Relaxed crystal structures

Lu2PtZn (Fm-3m), relaxed in r2SCAN:
{"group": "Fm-3m", "cell": {"a": 6.848}, "sites": [["Lu", "8c", 0.25, 0.25, 0.25], ["Zn", "4a", 0, 0, 0], ["Pt", "4b", 0.5, 0.5, 0.5]]}

LuTe (P63/mmc), relaxed in r2SCAN:
{"group": "P6_3/mmc", "cell": {"a": 4.201, "c": 7.217}, "sites": [["Lu", "2a", 0, 0, 0], ["Te", "2c", "1/3", "2/3", 0.25]]}

LuYS2 (R-3m), relaxed in r2SCAN:
{"group": "R-3m", "cell": {"a": 3.841, "c": 18.96}, "sites": [["Lu", "3a", 0, 0, 0], ["Y", "3b", 0, 0, 0.5], ["S", "6c", 0, 0, 0.2534]]}

Lu2PtHg (Fm-3m), relaxed in r2SCAN:
{"group": "Fm-3m", "cell": {"a": 7.008}, "sites": [["Lu", "8c", 0.25, 0.25, 0.25], ["Hg", "4a", 0, 0, 0], ["Pt", "4b", 0.5, 0.5, 0.5]]}

LuThAsS (R3m), relaxed in r2SCAN:
{"group": "R3m", "cell": {"a": 4.013, "c": 19.934}, "sites": [["Lu", "3a", 0, 0, 0], ["Th", "3a", 0, 0, 0.494], ["As", "3a", 0, 0, 0.2528], ["S", "3a", 0, 0, 0.7388]]}

LuYS2 (P4/mmm), relaxed in r2SCAN:
{"group": "P4/mmm", "cell": {"a": 3.85, "c": 5.449}, "sites": [["Lu", "1a", 0, 0, 0], ["Y", "1d", 0.5, 0.5, 0.5], ["S", "1c", 0.5, 0.5, 0], ["S", "1b", 0, 0, 0.5]]}
